Relaxed point defects in InGaS2 (P21/m)

Each is one defect in a periodic cell, named by the atoms that it adds and removes. Nearby atoms may have rearranged, and its site needn't be the most stable one. Unless it was free, the lattice is the bulk crystal's, which may come from another functional.

Ga in place of one S atom (Ga13In12S23, charge +3), relaxed in r2SCAN+rVV10:
48
Lattice="6.4654 -7.4111 0.0021 2.1504 7.4111 -7.9822 4.315 7.4111 7.9843" pbc="T T T"
In 3.776 4.578 -6.792
Ga 6.999 2.826 -6.502
S 8.168 0.922 -5.553
S 4.83 6.577 -5.551
S 4.942 2.802 -5.46
Ga 3.865 8.339 -3.857
S 3.771 0.952 -2.566
S 7.069 -4.564 -2.48
S 7.079 -0.889 -2.405
S 7.079 2.761 -2.409
S 10.204 4.513 -2.389
S 3.735 4.779 -2.412
S 7.082 6.495 -2.387
S 7.06 10.158 -2.383
Ga 1.646 0.929 -1.703
Ga 8.108 -2.764 -1.415
Ga 8.115 4.615 -1.385
Ga 8.147 8.331 -1.381
In 4.769 -0.906 -1.183
Ga 7.724 0.934 -1.194
In 4.778 2.807 -1.211
In 11.346 6.461 -1.176
In 4.915 6.565 -1.085
In 4.894 10.119 -1.08
In 1.617 0.91 0.878
In 8.013 -2.758 1.211
In 8.12 4.666 1.229
In 8.165 8.34 1.239
In 8.095 0.933 1.414
Ga 4.829 2.765 1.44
Ga 4.844 -0.882 1.471
Ga 11.324 6.439 1.462
Ga 4.799 6.529 1.594
Ga 4.805 10.111 1.608
S 2.67 2.686 2.414
S 5.844 4.631 2.404
S 5.881 11.99 2.433
S 5.841 -2.732 2.498
S 9.191 -0.977 2.548
S 5.823 0.954 2.508
S 9.275 6.484 2.52
S 5.912 8.315 2.51
S 9.201 2.809 2.566
S 8.046 4.612 5.55
S 4.911 6.433 5.486
S 8.057 0.904 5.562
Ga 5.965 4.64 6.546
In 9.193 2.76 6.826

Ga in place of one S atom (Ga13In12S23, charge -1), relaxed in r2SCAN+rVV10:
48
Lattice="6.4654 -7.4111 0.0021 2.1504 7.4111 -7.9822 4.315 7.4111 7.9843" pbc="T T T"
In 3.762 4.589 -6.866
Ga 6.935 2.704 -6.59
S 7.97 0.876 -5.593
S 4.867 2.744 -5.556
S 7.948 4.466 -5.513
S 4.726 6.38 -5.455
S 3.763 8.326 -2.634
S 10.16 4.641 -2.503
S 7.098 10.182 -2.479
S 7.098 -4.645 -2.379
S 7.054 -0.915 -2.374
S 7.04 2.753 -2.358
S 3.703 4.587 -2.424
S 7.081 6.478 -2.45
S 3.769 0.932 -2.325
Ga 8.127 8.328 -1.47
Ga 8.096 -2.753 -1.402
Ga 1.689 0.938 -1.352
Ga 8.224 0.918 -1.438
Ga 8.096 4.604 -1.441
In 4.813 6.5 -1.254
In 4.825 10.161 -1.291
In 11.297 6.488 -1.239
In 4.847 -0.962 -1.011
In 4.841 2.804 -0.976
In 8.097 8.313 1.142
In 8.009 -2.705 1.214
In 8.175 0.926 1.17
In 8.086 4.601 1.179
In 1.654 0.932 1.267
Ga 4.835 10.206 1.332
Ga 11.276 6.466 1.377
Ga 4.848 6.552 1.367
Ga 4.735 -1.053 1.685
Ga 4.765 2.918 1.718
Ga 5.87 0.923 2.235
S 5.852 12.031 2.331
S 9.306 2.81 2.429
S 5.9 4.807 2.444
S 9.22 6.48 2.424
S 5.88 8.397 2.355
S 9.306 -0.935 2.452
S 2.594 2.878 2.54
S 8.026 0.926 5.436
S 8.066 4.652 5.486
S 4.951 6.518 5.587
Ga 5.999 4.629 6.495
In 9.145 2.776 6.753

Ga in place of one S atom (Ga13In12S23, charge -3), loosely relaxed in r2SCAN+rVV10:
48
Lattice="6.4654 -7.4111 0.0021 2.1504 7.4111 -7.9822 4.315 7.4111 7.9843" pbc="T T T"
In 3.875 4.671 -6.893
Ga 6.978 2.781 -6.606
S 7.984 0.903 -5.63
S 4.894 2.763 -5.593
S 4.792 6.45 -5.48
S 3.649 4.653 -2.571
S 10.16 4.632 -2.496
S 3.713 8.338 -2.549
S 7.072 10.173 -2.478
S 7.083 -4.632 -2.395
S 7.013 -0.897 -2.354
S 3.732 0.925 -2.41
S 7.038 2.756 -2.358
S 7.074 6.416 -2.401
Ga 8.126 8.307 -1.528
Ga 8.098 -2.725 -1.439
Ga 1.684 0.938 -1.389
Ga 8.102 4.56 -1.393
Ga 8.14 0.927 -1.285
In 4.775 6.464 -1.263
In 4.817 10.163 -1.266
In 11.307 6.479 -1.229
In 4.752 -1.015 -1.052
In 4.767 2.85 -1.05
In 8.13 8.325 1.094
In 8.077 -2.731 1.18
In 1.672 0.942 1.233
In 8.111 4.56 1.216
Ga 4.835 6.487 1.348
Ga 4.843 10.201 1.339
In 7.816 0.932 1.36
Ga 11.299 6.471 1.375
Ga 4.899 -0.736 1.617
Ga 4.909 2.602 1.613
S 5.911 8.362 2.3
S 5.909 12.041 2.29
S 5.83 -2.853 2.378
S 9.303 -0.932 2.424
S 5.888 4.725 2.358
S 9.239 6.492 2.408
S 2.647 2.848 2.472
S 9.342 2.785 2.451
Ga 5.854 0.924 3.112
S 8.008 4.586 5.348
S 8.057 0.913 5.449
S 4.938 6.508 5.566
Ga 6.001 4.615 6.466
In 9.132 2.816 6.74

Ga in place of one S atom (Ga13In12S23, charge +2, atomic moments summing to 0.6 μB), relaxed in r2SCAN+rVV10:
48
Lattice="6.4654 -7.4111 0.0021 2.1504 7.4111 -7.9822 4.315 7.4111 7.9843" pbc="T T T"
In 3.754 4.58 -6.806
Ga 6.99 2.836 -6.557
S 8.115 0.931 -5.639
S 4.846 6.559 -5.6
S 4.948 2.806 -5.488
Ga 3.827 8.353 -3.873
S 3.769 0.991 -2.567
S 7.077 -4.553 -2.475
S 7.101 -0.86 -2.39
S 7.104 2.743 -2.376
S 10.19 4.43 -2.356
S 3.752 4.848 -2.385
S 7.03 10.141 -2.363
S 7.063 6.485 -2.335
Ga 1.646 0.932 -1.697
Ga 8.122 -2.742 -1.417
Ga 8.107 4.611 -1.351
Ga 8.132 8.327 -1.371
In 4.774 -0.889 -1.216
In 4.795 2.858 -1.216
In 11.327 6.395 -1.192
Ga 7.808 0.935 -1.146
In 4.851 6.735 -1.054
In 4.831 9.944 -1.056
In 1.621 0.918 0.877
In 8.033 -2.741 1.2
In 8.111 4.644 1.26
In 8.14 8.33 1.251
Ga 4.842 -0.891 1.427
Ga 4.848 2.777 1.422
Ga 11.316 6.424 1.437
In 8.132 0.929 1.459
Ga 4.841 6.493 1.585
Ga 4.84 10.153 1.59
S 2.693 2.709 2.369
S 5.841 -2.733 2.462
S 5.82 0.939 2.478
S 5.86 4.592 2.469
S 9.279 6.479 2.517
S 5.913 8.322 2.536
S 5.897 12.032 2.482
S 9.216 -0.997 2.573
S 9.231 2.816 2.596
S 8.026 4.622 5.528
S 4.903 6.435 5.485
S 8.043 0.87 5.563
Ga 5.942 4.622 6.536
In 9.174 2.759 6.785

Ga in place of one S atom (Ga13In12S23, charge -2, atomic moments summing to 0.5 μB), loosely relaxed in r2SCAN+rVV10:
48
Lattice="6.4654 -7.4111 0.0021 2.1504 7.4111 -7.9822 4.315 7.4111 7.9843" pbc="T T T"
In 3.815 4.624 -6.891
Ga 6.955 2.731 -6.598
S 7.972 0.88 -5.608
S 4.876 2.749 -5.584
S 7.965 4.49 -5.547
S 4.747 6.401 -5.466
S 3.727 8.33 -2.597
S 3.669 4.604 -2.485
S 10.153 4.64 -2.505
S 7.087 10.179 -2.497
S 7.091 -4.646 -2.381
S 7.071 6.452 -2.446
S 7.029 -0.903 -2.347
S 3.759 0.924 -2.326
S 7.031 2.752 -2.345
Ga 8.123 8.318 -1.518
Ga 8.088 -2.744 -1.412
Ga 1.682 0.935 -1.353
Ga 8.09 4.592 -1.425
Ga 8.183 0.925 -1.342
In 4.792 6.481 -1.272
In 4.823 10.162 -1.3
In 11.298 6.491 -1.249
In 4.814 -0.99 -0.999
In 4.81 2.828 -0.99
In 8.116 8.321 1.096
In 8.042 -2.721 1.204
In 8.105 4.586 1.189
In 1.663 0.937 1.266
In 8.005 0.928 1.283
Ga 4.845 6.521 1.34
Ga 4.846 10.207 1.311
Ga 11.285 6.47 1.364
Ga 4.809 -0.929 1.676
Ga 4.833 2.801 1.674
S 5.899 8.383 2.303
S 5.881 12.038 2.294
S 9.321 -0.943 2.437
S 9.341 2.809 2.427
S 5.909 4.786 2.402
S 9.228 6.495 2.405
S 2.619 2.865 2.516
Ga 5.867 0.93 2.709
S 8.035 0.924 5.42
S 8.046 4.632 5.429
S 4.947 6.519 5.572
Ga 5.997 4.621 6.469
In 9.134 2.788 6.742

Ga in place of one In atom (Ga13In11S24, charge +2), relaxed in r2SCAN+rVV10:
48
Lattice="6.4654 -7.4111 0.0021 2.1504 7.4111 -7.9822 4.315 7.4111 7.9843" pbc="T T T"
In 3.757 4.706 -6.81
Ga 7.038 2.835 -6.518
S 4.936 2.848 -5.548
S 7.987 0.949 -5.407
S 4.916 6.443 -5.358
Ga 3.765 8.345 -4.985
S 3.866 0.92 -2.66
S 7.016 -4.536 -2.527
S 3.694 8.35 -2.494
S 7.028 2.805 -2.355
S 10.19 4.645 -2.374
S 3.709 4.662 -2.443
S 7.082 6.49 -2.379
S 7.084 10.177 -2.368
S 7.027 -0.94 -2.345
Ga 8.123 -2.788 -1.409
Ga 8.031 0.935 -1.422
Ga 8.107 4.636 -1.363
Ga 8.1 8.328 -1.372
In 4.744 -0.933 -1.168
In 4.744 2.771 -1.174
In 4.88 6.474 -1.159
In 11.329 6.534 -1.138
In 4.879 10.219 -1.143
In 8.028 -2.846 1.203
In 8.139 0.922 1.196
In 8.105 4.632 1.243
In 8.18 8.337 1.25
Ga 4.794 -0.841 1.456
Ga 4.784 2.7 1.45
Ga 4.779 6.425 1.481
Ga 11.365 6.468 1.486
Ga 4.791 10.206 1.502
S 5.838 -2.71 2.449
S 5.894 0.934 2.44
S 5.832 4.58 2.407
S 9.18 -0.973 2.467
S 9.21 2.762 2.526
S 9.281 6.473 2.504
S 5.866 8.312 2.519
S 5.892 12.02 2.466
S 2.758 2.839 2.631
Ga 5.952 8.334 5.05
S 8.055 4.594 5.529
S 4.864 6.384 5.452
S 8.015 0.921 5.562
Ga 6.003 4.639 6.539
In 9.18 2.729 6.829

Ga in place of one In atom (Ga13In11S24, charge +1, atomic moments summing to 0.5 μB), relaxed in r2SCAN+rVV10:
48
Lattice="6.4654 -7.4111 0.0021 2.1504 7.4111 -7.9822 4.315 7.4111 7.9843" pbc="T T T"
In 3.765 4.706 -6.814
Ga 7.01 2.835 -6.525
S 8.001 0.954 -5.476
S 4.918 2.845 -5.529
S 4.919 6.451 -5.397
Ga 3.767 8.351 -4.933
S 3.854 0.925 -2.626
S 7.008 -4.543 -2.489
S 7.042 -0.935 -2.364
S 7.029 2.811 -2.376
S 3.709 4.644 -2.444
S 10.171 4.64 -2.411
S 7.077 6.483 -2.368
S 3.698 8.347 -2.427
S 7.074 10.158 -2.364
Ga 8.12 -2.786 -1.418
Ga 8.009 0.943 -1.408
Ga 8.109 4.624 -1.382
Ga 8.113 8.321 -1.381
In 4.77 -0.915 -1.161
In 4.765 2.755 -1.152
In 4.875 6.447 -1.136
In 11.315 6.502 -1.131
In 4.879 10.25 -1.126
In 8.053 -2.845 1.189
In 8.116 0.923 1.2
In 8.1 4.635 1.232
In 8.209 8.332 1.233
Ga 4.803 -0.857 1.455
Ga 4.809 2.725 1.465
Ga 4.779 6.398 1.475
Ga 11.347 6.472 1.485
Ga 4.804 10.237 1.491
S 5.858 -2.728 2.443
S 5.864 4.59 2.449
S 9.182 -0.961 2.468
S 5.879 0.928 2.466
S 9.215 2.766 2.508
S 9.266 6.46 2.515
S 5.873 8.313 2.453
S 5.907 12.043 2.481
S 2.773 2.836 2.595
Ga 5.941 8.329 4.994
S 8.033 4.617 5.536
S 4.846 6.386 5.488
S 8.028 0.915 5.555
Ga 5.973 4.635 6.544
In 9.161 2.75 6.832

In in place of one S atom (Ga12In13S23, charge +1), relaxed in r2SCAN+rVV10:
48
Lattice="6.4654 -7.4111 0.0021 2.1504 7.4111 -7.9822 4.315 7.4111 7.9843" pbc="T T T"
In 3.747 4.636 -6.729
Ga 6.934 2.842 -6.556
S 8.002 0.91 -5.671
S 4.901 2.799 -5.478
S 4.814 6.609 -5.437
In 3.625 8.357 -3.4
S 7.084 -4.562 -2.454
S 3.721 1.029 -2.463
S 6.869 -0.971 -2.419
S 6.862 2.898 -2.445
S 7.25 6.453 -2.416
S 7.217 10.175 -2.376
S 10.233 4.259 -2.339
S 3.693 4.987 -2.324
Ga 7.949 0.967 -1.699
Ga 1.607 0.939 -1.598
Ga 8.053 -2.693 -1.396
Ga 8.121 4.547 -1.39
Ga 8.247 8.306 -1.399
In 11.322 6.292 -1.198
In 4.721 -0.852 -1.109
In 4.703 2.961 -1.145
In 5.097 6.805 -1.094
In 5.079 9.839 -1.059
In 1.587 0.918 0.994
In 8.172 0.936 1.015
In 8.025 -2.77 1.232
In 8.08 4.597 1.228
In 8.112 8.322 1.236
Ga 11.259 6.379 1.427
Ga 4.803 -0.863 1.52
Ga 4.805 2.792 1.492
Ga 4.898 6.479 1.509
Ga 4.89 10.139 1.545
S 9.215 -0.91 2.397
S 5.938 0.96 2.38
S 9.228 2.714 2.443
S 5.816 -2.743 2.479
S 2.647 2.685 2.505
S 5.858 4.593 2.506
S 9.221 6.446 2.494
S 5.875 12.033 2.515
S 5.931 8.307 2.561
S 4.919 6.426 5.535
S 8.157 0.845 5.566
S 8.044 4.661 5.578
Ga 5.997 4.642 6.599
In 9.193 2.781 6.797

In in place of one S atom (Ga12In13S23, charge +3), relaxed in r2SCAN+rVV10:
48
Lattice="6.4654 -7.4111 0.0021 2.1504 7.4111 -7.9822 4.315 7.4111 7.9843" pbc="T T T"
In 3.772 4.584 -6.811
Ga 6.987 2.85 -6.542
S 8.142 0.926 -5.635
S 4.831 6.565 -5.576
S 4.943 2.809 -5.482
In 3.659 8.329 -3.678
S 3.781 0.957 -2.58
S 7.078 -4.564 -2.482
S 7.094 -0.892 -2.408
S 7.09 2.763 -2.41
S 10.2 4.508 -2.402
S 3.752 4.767 -2.41
S 7.07 6.493 -2.37
S 7.045 10.158 -2.379
Ga 1.657 0.928 -1.707
Ga 8.119 -2.765 -1.418
Ga 8.12 4.615 -1.382
Ga 8.137 8.336 -1.376
In 4.78 -0.902 -1.198
Ga 7.814 0.934 -1.218
In 4.794 2.789 -1.207
In 11.336 6.465 -1.202
In 4.94 6.485 -1.014
In 4.917 10.191 -1.022
In 1.652 0.915 0.871
In 8.031 -2.755 1.206
In 8.114 4.649 1.233
In 8.153 8.341 1.243
In 8.107 0.93 1.408
Ga 4.83 2.763 1.445
Ga 11.301 6.425 1.429
Ga 4.846 -0.88 1.46
Ga 4.805 6.518 1.639
Ga 4.82 10.116 1.635
S 2.671 2.694 2.403
S 5.852 4.612 2.429
S 5.885 12.014 2.433
S 5.844 -2.733 2.475
S 5.831 0.949 2.498
S 9.267 6.478 2.505
S 5.918 8.314 2.54
S 9.187 -0.976 2.568
S 9.208 2.804 2.573
S 8.041 4.626 5.524
S 4.905 6.44 5.477
S 8.042 0.909 5.554
Ga 5.966 4.646 6.53
In 9.186 2.774 6.794

In in place of one S atom (Ga12In13S23, charge -1), relaxed in r2SCAN+rVV10:
48
Lattice="6.4654 -7.4111 0.0021 2.1504 7.4111 -7.9822 4.315 7.4111 7.9843" pbc="T T T"
In 3.691 4.565 -6.856
Ga 6.938 2.838 -6.613
S 7.991 0.941 -5.692
S 4.807 6.489 -5.693
S 4.898 2.791 -5.541
In 3.989 8.348 -3.513
S 7.075 -4.529 -2.476
S 6.96 -0.845 -2.482
S 3.712 1.081 -2.491
S 6.967 2.843 -2.41
S 7.114 10.127 -2.386
S 10.247 4.237 -2.295
S 3.722 5.019 -2.347
S 7.195 6.395 -2.336
Ga 1.605 0.966 -1.61
Ga 8.304 0.992 -1.621
Ga 8.048 -2.598 -1.48
Ga 8.163 8.287 -1.404
Ga 8.132 4.51 -1.344
In 4.811 -0.809 -1.226
In 4.796 3 -1.189
In 11.32 6.267 -1.194
In 5.016 6.824 -0.977
In 4.961 9.75 -0.938
In 1.563 0.941 0.969
In 8.034 -2.642 1.122
In 8.035 0.918 1.104
In 8.065 8.303 1.231
In 8.089 4.534 1.28
Ga 4.796 -0.865 1.385
Ga 4.818 2.795 1.437
Ga 11.281 6.402 1.433
Ga 4.866 6.406 1.592
Ga 4.86 10.179 1.623
S 2.64 2.811 2.285
S 5.812 -2.728 2.379
S 9.195 -0.932 2.513
S 5.737 0.935 2.481
S 9.227 6.45 2.476
S 9.213 2.705 2.562
S 5.877 4.52 2.576
S 5.921 8.291 2.592
S 5.905 12.086 2.553
S 8.024 4.673 5.532
S 4.901 6.448 5.505
S 8.1 0.82 5.587
Ga 5.945 4.597 6.509
In 9.169 2.792 6.741

In in place of one S atom (Ga12In13S23, charge -3), loosely relaxed in r2SCAN+rVV10:
48
Lattice="6.4654 -7.4111 0.0021 2.1504 7.4111 -7.9822 4.315 7.4111 7.9843" pbc="T T T"
In 3.885 4.665 -6.882
Ga 6.986 2.778 -6.596
S 7.997 0.893 -5.64
S 4.914 2.777 -5.555
S 4.815 6.462 -5.513
S 3.643 4.691 -2.617
S 3.754 8.346 -2.593
S 3.721 0.928 -2.458
S 10.168 4.627 -2.486
S 7.074 -4.621 -2.4
S 7.02 -0.884 -2.422
S 7.056 2.766 -2.402
S 7.076 10.164 -2.387
S 7.086 6.421 -2.312
Ga 8.096 -2.702 -1.473
Ga 1.684 0.945 -1.405
Ga 8.161 0.93 -1.35
Ga 8.117 4.534 -1.369
Ga 8.133 8.306 -1.395
In 4.756 -1.031 -1.15
In 4.748 6.472 -1.249
In 11.318 6.459 -1.203
In 4.789 10.15 -1.232
In 4.768 2.873 -1.131
In 8.064 -2.7 1.146
In 1.681 0.948 1.211
In 8.111 4.529 1.238
In 8.127 8.319 1.204
In 7.806 0.942 1.292
Ga 11.311 6.444 1.397
Ga 4.819 6.495 1.36
Ga 4.83 10.185 1.374
Ga 4.905 -0.755 1.494
Ga 4.897 2.623 1.515
S 5.873 4.725 2.339
S 5.89 8.353 2.348
S 5.922 12.017 2.305
S 5.827 -2.836 2.352
S 9.285 -0.919 2.419
S 2.64 2.875 2.42
S 9.253 6.457 2.439
S 9.337 2.762 2.487
In 5.809 0.915 3.272
S 7.987 4.551 5.298
S 8.043 0.908 5.525
S 4.935 6.501 5.573
Ga 6.022 4.629 6.485
In 9.134 2.843 6.756

In in place of one S atom (Ga12In13S23, charge +2, atomic moments summing to 0.6 μB), relaxed in r2SCAN+rVV10:
48
Lattice="6.4654 -7.4111 0.0021 2.1504 7.4111 -7.9822 4.315 7.4111 7.9843" pbc="T T T"
In 3.749 4.592 -6.824
Ga 6.964 2.86 -6.607
S 8.077 0.936 -5.737
S 4.854 6.557 -5.629
S 4.943 2.823 -5.502
In 3.643 8.36 -3.71
S 3.774 1.008 -2.587
S 7.092 -4.537 -2.488
S 7.103 -0.854 -2.409
S 7.092 2.75 -2.381
S 3.772 4.875 -2.37
S 7.041 10.124 -2.366
S 10.195 4.38 -2.342
S 7.087 6.465 -2.33
Ga 1.651 0.939 -1.708
Ga 8.133 -2.724 -1.423
Ga 8.145 8.315 -1.367
Ga 8.117 4.593 -1.334
In 4.771 -0.878 -1.244
In 4.79 2.864 -1.214
In 11.318 6.378 -1.222
Ga 7.778 0.938 -1.141
In 4.914 6.722 -0.992
In 4.888 9.936 -0.99
In 1.641 0.918 0.861
In 8.045 -2.734 1.191
In 8.109 4.627 1.278
In 8.131 8.337 1.258
Ga 4.846 -0.886 1.4
Ga 4.857 2.778 1.424
Ga 11.295 6.405 1.398
In 8.14 0.928 1.472
Ga 4.847 6.481 1.632
Ga 4.86 10.153 1.64
S 2.695 2.712 2.346
S 5.838 -2.733 2.429
S 5.821 0.933 2.474
S 5.867 4.574 2.501
S 9.276 6.479 2.507
S 5.907 12.057 2.49
S 9.209 -0.999 2.595
S 9.238 2.806 2.621
S 5.926 8.313 2.581
S 8.046 0.868 5.548
S 8.019 4.639 5.498
S 4.901 6.437 5.475
Ga 5.939 4.617 6.519
In 9.174 2.775 6.741

In in place of one S atom (Ga12In13S23, charge -2, atomic moments summing to 0.6 μB), loosely relaxed in r2SCAN+rVV10:
48
Lattice="6.4654 -7.4111 0.0021 2.1504 7.4111 -7.9822 4.315 7.4111 7.9843" pbc="T T T"
In 3.816 4.629 -6.848
Ga 6.973 2.707 -6.608
S 8.024 0.87 -5.625
S 4.91 2.76 -5.548
S 4.85 6.42 -5.528
S 3.772 8.346 -2.636
S 7.045 -0.913 -2.451
S 3.683 4.637 -2.536
S 10.169 4.628 -2.507
S 7.077 -4.642 -2.417
S 3.749 0.927 -2.375
S 7.058 2.775 -2.428
S 7.077 6.442 -2.351
S 7.077 10.178 -2.399
Ga 8.092 -2.733 -1.469
Ga 1.671 0.942 -1.383
Ga 8.187 0.924 -1.411
Ga 8.117 4.557 -1.406
Ga 8.102 8.315 -1.39
In 4.759 6.502 -1.253
In 11.301 6.471 -1.233
In 4.786 10.154 -1.245
In 4.846 -0.995 -1.101
In 4.842 2.843 -1.094
In 8.068 -2.719 1.146
In 1.71 0.939 1.229
In 7.795 0.934 1.213
In 8.107 4.577 1.207
In 8.105 8.317 1.207
Ga 11.3 6.462 1.38
Ga 4.791 6.554 1.36
Ga 4.799 10.203 1.369
Ga 4.945 -0.964 1.552
Ga 4.956 2.831 1.553
S 5.872 12.031 2.33
S 5.86 -2.952 2.4
S 9.24 -0.9 2.405
S 9.27 2.759 2.44
S 2.703 2.881 2.417
S 5.895 4.825 2.392
S 9.251 6.468 2.44
S 5.865 8.386 2.355
In 5.688 0.93 3.167
S 8.019 4.613 5.412
S 7.982 0.906 5.471
S 4.94 6.509 5.571
Ga 5.997 4.639 6.517
In 9.134 2.789 6.736

In in place of one Ga atom (Ga11In13S24, charge -2), loosely relaxed in r2SCAN+rVV10:
48
Lattice="6.4654 -7.4111 0.0021 2.1504 7.4111 -7.9822 4.315 7.4111 7.9843" pbc="T T T"
In 3.837 4.622 -6.782
Ga 7 2.781 -6.549
S 8.034 0.904 -5.583
S 4.93 2.75 -5.505
S 4.986 6.441 -5.496
S 6.888 3.288 -2.846
S 6.97 -1.172 -2.558
S 3.699 0.947 -2.461
S 10.118 4.703 -2.456
S 3.617 8.4 -2.513
S 3.673 4.655 -2.417
S 7 10.26 -2.387
S 7.057 -4.68 -2.334
S 6.931 6.673 -2.319
Ga 7.983 4.763 -1.537
Ga 8.104 -2.779 -1.395
Ga 1.668 0.916 -1.382
In 7.64 1.108 -1.447
Ga 8.064 8.437 -1.41
In 4.879 -0.889 -1.205
In 4.988 2.77 -1.217
In 11.281 6.513 -1.2
In 4.714 10.193 -1.213
In 4.58 6.582 -1.081
In 8.105 4.496 1.082
In 8.248 -2.773 1.23
In 8.435 0.684 1.233
In 1.699 0.882 1.228
In 8.114 8.323 1.186
Ga 4.905 -0.918 1.407
Ga 4.92 2.707 1.407
Ga 11.312 6.461 1.41
Ga 4.811 10.151 1.407
Ga 4.844 6.37 1.524
S 5.949 -2.788 2.348
S 5.984 0.87 2.385
S 5.985 4.528 2.445
S 9.22 6.413 2.378
S 5.884 8.321 2.401
S 5.9 12.018 2.374
S 2.828 2.702 2.488
S 9.263 2.784 2.507
S 9.39 -1.172 2.804
S 7.988 0.963 5.527
S 7.989 4.642 5.537
S 4.924 6.497 5.606
Ga 5.943 4.639 6.578
In 9.121 2.801 6.808
